Relaxed structures from a DFT study of a single Cu adatom on one layer of pseudomorphic Ru on Cu(111)

They can include metastable forms and reference structures, such as a clean host or a free molecule. Learned potentials proposed many of the starting structures, and made any amorphous part.

A clean slab (Cu48Ru16, net moment 12 μB), relaxed in r2SCAN+rVV10 with the first 32 atoms held:
64
Lattice="10.0709 0 0 5.0354 8.7217 0 0 0 21.7" pbc="T T F"
Cu 1.259 0.727 2
Cu 3.777 0.727 2
Cu 6.294 0.727 2
Cu 8.812 0.727 2
Cu 2.518 2.907 2
Cu 5.035 2.907 2
Cu 7.553 2.907 2
Cu 10.071 2.907 2
Cu 3.777 5.088 2
Cu 6.294 5.088 2
Cu 8.812 5.088 2
Cu 11.33 5.088 2
Cu 5.035 7.268 2
Cu 7.553 7.268 2
Cu 10.071 7.268 2
Cu 12.589 7.268 2
Cu 2.518 1.454 4.056
Cu 5.035 1.454 4.056
Cu 7.553 1.454 4.056
Cu 10.071 1.454 4.056
Cu 3.777 3.634 4.056
Cu 6.294 3.634 4.056
Cu 8.812 3.634 4.056
Cu 11.33 3.634 4.056
Cu 5.035 5.814 4.056
Cu 7.553 5.814 4.056
Cu 10.071 5.814 4.056
Cu 12.589 5.814 4.056
Cu 6.294 7.995 4.056
Cu 8.812 7.995 4.056
Cu 11.33 7.995 4.056
Cu 13.848 7.995 4.056
Cu 0 0 6.112
Cu 2.518 0 6.112
Cu 5.035 0 6.112
Cu 7.553 0 6.112
Cu 1.259 2.18 6.112
Cu 3.777 2.18 6.112
Cu 6.294 2.18 6.112
Cu 8.812 2.18 6.112
Cu 2.518 4.361 6.112
Cu 5.035 4.361 6.112
Cu 7.553 4.361 6.112
Cu 10.071 4.361 6.112
Cu 3.777 6.541 6.112
Cu 6.294 6.541 6.112
Cu 8.812 6.541 6.112
Cu 11.33 6.541 6.112
Ru 1.259 0.727 8.291
Ru 3.777 0.727 8.291
Ru 6.294 0.727 8.291
Ru 8.812 0.727 8.291
Ru 2.518 2.907 8.291
Ru 5.035 2.907 8.291
Ru 7.553 2.907 8.291
Ru 10.071 2.907 8.291
Ru 3.777 5.088 8.291
Ru 6.294 5.088 8.291
Ru 8.812 5.088 8.291
Ru 11.33 5.088 8.291
Ru 5.035 7.268 8.291
Ru 7.553 7.268 8.291
Ru 10.071 7.268 8.291
Ru 12.589 7.268 8.291

A clean slab (Cu48Ru16), relaxed in PBEsol with the first 32 atoms held:
64
Lattice="10.08 0 0 5.04 8.7295 0 0 0 21.7195" pbc="T T F"
Cu 1.26 0.727 2.002
Cu 3.78 0.727 2.002
Cu 6.3 0.727 2.002
Cu 8.82 0.727 2.002
Cu 2.52 2.91 2.002
Cu 5.04 2.91 2.002
Cu 7.56 2.91 2.002
Cu 10.08 2.91 2.002
Cu 3.78 5.092 2.002
Cu 6.3 5.092 2.002
Cu 8.82 5.092 2.002
Cu 11.34 5.092 2.002
Cu 5.04 7.275 2.002
Cu 7.56 7.275 2.002
Cu 10.08 7.275 2.002
Cu 12.6 7.275 2.002
Cu 2.52 1.455 4.059
Cu 5.04 1.455 4.059
Cu 7.56 1.455 4.059
Cu 10.08 1.455 4.059
Cu 3.78 3.637 4.059
Cu 6.3 3.637 4.059
Cu 8.82 3.637 4.059
Cu 11.34 3.637 4.059
Cu 5.04 5.82 4.059
Cu 7.56 5.82 4.059
Cu 10.08 5.82 4.059
Cu 12.6 5.82 4.059
Cu 6.3 8.002 4.059
Cu 8.82 8.002 4.059
Cu 11.34 8.002 4.059
Cu 13.86 8.002 4.059
Cu 0 0 6.117
Cu 2.52 0 6.117
Cu 5.04 0 6.117
Cu 7.56 0 6.117
Cu 1.26 2.182 6.117
Cu 3.78 2.182 6.117
Cu 6.3 2.182 6.117
Cu 8.82 2.182 6.117
Cu 2.52 4.365 6.117
Cu 5.04 4.365 6.117
Cu 7.56 4.365 6.117
Cu 10.08 4.365 6.117
Cu 3.78 6.547 6.117
Cu 6.3 6.547 6.117
Cu 8.82 6.547 6.117
Cu 11.34 6.547 6.117
Ru 1.26 0.727 8.274
Ru 3.78 0.727 8.274
Ru 6.3 0.727 8.274
Ru 8.82 0.727 8.274
Ru 2.52 2.91 8.274
Ru 5.04 2.91 8.274
Ru 7.56 2.91 8.274
Ru 10.08 2.91 8.274
Ru 3.78 5.092 8.274
Ru 6.3 5.092 8.274
Ru 8.82 5.092 8.274
Ru 11.34 5.092 8.274
Ru 5.04 7.275 8.274
Ru 7.56 7.275 8.274
Ru 10.08 7.275 8.274
Ru 12.6 7.275 8.274

A clean slab (Cu48Ru16), relaxed in RPBE with the first 32 atoms held:
64
Lattice="10.3891 0 0 5.1946 8.9972 0 0 0 22.3857" pbc="T T F"
Cu 1.299 0.75 2.063
Cu 3.896 0.75 2.063
Cu 6.493 0.75 2.063
Cu 9.091 0.75 2.063
Cu 2.597 2.999 2.063
Cu 5.195 2.999 2.063
Cu 7.792 2.999 2.063
Cu 10.389 2.999 2.063
Cu 3.896 5.248 2.063
Cu 6.493 5.248 2.063
Cu 9.091 5.248 2.063
Cu 11.688 5.248 2.063
Cu 5.195 7.498 2.063
Cu 7.792 7.498 2.063
Cu 10.389 7.498 2.063
Cu 12.986 7.498 2.063
Cu 2.597 1.5 4.184
Cu 5.195 1.5 4.184
Cu 7.792 1.5 4.184
Cu 10.389 1.5 4.184
Cu 3.896 3.749 4.184
Cu 6.493 3.749 4.184
Cu 9.091 3.749 4.184
Cu 11.688 3.749 4.184
Cu 5.195 5.998 4.184
Cu 7.792 5.998 4.184
Cu 10.389 5.998 4.184
Cu 12.986 5.998 4.184
Cu 6.493 8.248 4.184
Cu 9.091 8.248 4.184
Cu 11.688 8.248 4.184
Cu 14.285 8.248 4.184
Cu 0 0 6.3
Cu 2.597 0 6.3
Cu 5.195 0 6.3
Cu 7.792 0 6.3
Cu 1.299 2.249 6.3
Cu 3.896 2.249 6.3
Cu 6.493 2.249 6.3
Cu 9.091 2.249 6.3
Cu 2.597 4.499 6.3
Cu 5.195 4.499 6.3
Cu 7.792 4.499 6.3
Cu 10.389 4.499 6.3
Cu 3.896 6.748 6.3
Cu 6.493 6.748 6.3
Cu 9.091 6.748 6.3
Cu 11.688 6.748 6.3
Ru 1.299 0.75 8.491
Ru 3.896 0.75 8.491
Ru 6.493 0.75 8.491
Ru 9.091 0.75 8.491
Ru 2.597 2.999 8.491
Ru 5.195 2.999 8.491
Ru 7.792 2.999 8.491
Ru 10.389 2.999 8.491
Ru 3.896 5.248 8.491
Ru 6.493 5.248 8.491
Ru 9.091 5.248 8.491
Ru 11.688 5.248 8.491
Ru 5.195 7.498 8.491
Ru 7.792 7.498 8.491
Ru 10.389 7.498 8.491
Ru 12.986 7.498 8.491
